Relaxed surfaces of HgSe (P3221)

Miller indices refer to the conventional cell with roughly a = 4.4 Å, c = 9.9 Å. A slab's termination, or an adsorbate's site, needn't be the most stable one. Unless it was free, the lattice is the bulk crystal's, which may come from another functional.

A (10-10) slab (12 Hg and 12 Se atoms), relaxed in r2SCAN:
24
Lattice="4.4143 0 0 0 9.8978 0 0 0 29.3746" pbc="T T F"
Se 3.287 1.732 7.01
Hg 1.59 0.183 7.966
Se 0.086 8.319 8.883
Hg 3.3 3.261 8.951
Hg 1.655 6.682 9.911
Se 3.292 4.982 10.743
Se 1.084 1.666 10.917
Hg 3.824 9.86 11.685
Hg 1.207 3.317 12.791
Se 2.251 8.235 12.761
Hg 3.814 6.602 13.832
Se 3.303 1.636 14.705
Se 1.096 4.962 14.669
Hg 1.607 9.894 15.543
Hg 3.414 3.282 16.584
Se 0.044 8.261 16.614
Hg 1.617 6.636 17.689
Se 3.291 4.932 18.457
Se 1.085 1.617 18.631
Hg 3.862 9.814 19.463
Hg 1.092 3.337 20.424
Se 2.293 8.178 20.491
Hg 3.797 6.415 21.408
Se 1.08 4.866 22.364

A (11-20) slab (15 Hg and 15 Se atoms), relaxed in r2SCAN with the first 12 atoms held:
30
Lattice="7.6458 0 0 0 9.8978 0 0 0 26.3658" pbc="T T F"
Se 0 1.65 11.484
Se 5.706 4.949 12.539
Se 1.94 8.248 12.539
Hg 3.823 6.599 12.674
Hg 6.587 0 13.047
Hg 1.059 3.299 13.047
Se 3.823 1.65 13.691
Se 1.883 4.949 14.746
Se 5.763 8.248 14.746
Hg 0 6.599 14.882
Hg 2.764 0 15.254
Hg 4.882 3.299 15.254
Se 0 1.65 7.035
Hg 6.705 0.09 8.691
Hg 0.94 3.209 8.691
Se 3.823 1.65 9.303
Se 1.839 4.935 10.242
Se 5.807 8.262 10.242
Hg 0 6.599 10.349
Hg 2.847 0.065 10.961
Hg 4.799 3.234 10.961
Se 0 1.65 15.99
Se 5.665 4.909 16.979
Se 1.981 8.288 16.979
Hg 3.823 6.599 17.125
Hg 0.905 3.421 17.497
Hg 6.741 9.776 17.497
Hg 0 6.599 19.069
Se 1.858 4.97 19.185
Se 5.788 8.227 19.185

A (10-12) slab (15 Hg and 15 Se atoms), relaxed in r2SCAN:
30
Lattice="4.4143 0 0 0 12.507 0 0 0 27.2951" pbc="T T F"
Se 0.849 2.786 6.362
Hg 3.764 4.635 7.088
Se 2.173 6.473 7.587
Hg 3.666 8.452 7.843
Se 0.964 10.25 7.998
Hg 4.169 1.38 8.056
Se 3.136 0.316 10.036
Hg 1.071 10.38 10.483
Hg 1.662 2.247 10.67
Se 0.021 4.139 10.709
Hg 1.571 6.099 10.796
Se 3.279 7.892 11.156
Se 1.099 10.596 12.98
Hg 3.813 12.388 13.409
Se 2.257 1.853 13.648
Hg 3.386 8.107 13.648
Hg 3.813 3.826 13.886
Se 1.099 5.618 14.315
Se 3.279 8.322 16.139
Hg 1.571 10.115 16.499
Hg 1.662 1.46 16.625
Se 0.021 12.075 16.586
Hg 1.071 5.833 16.813
Se 3.136 3.391 17.259
Hg 4.169 2.327 19.239
Se 0.964 5.964 19.298
Hg 3.666 7.761 19.453
Se 2.173 9.741 19.708
Hg 3.764 11.579 20.207
Se 0.849 0.921 20.933
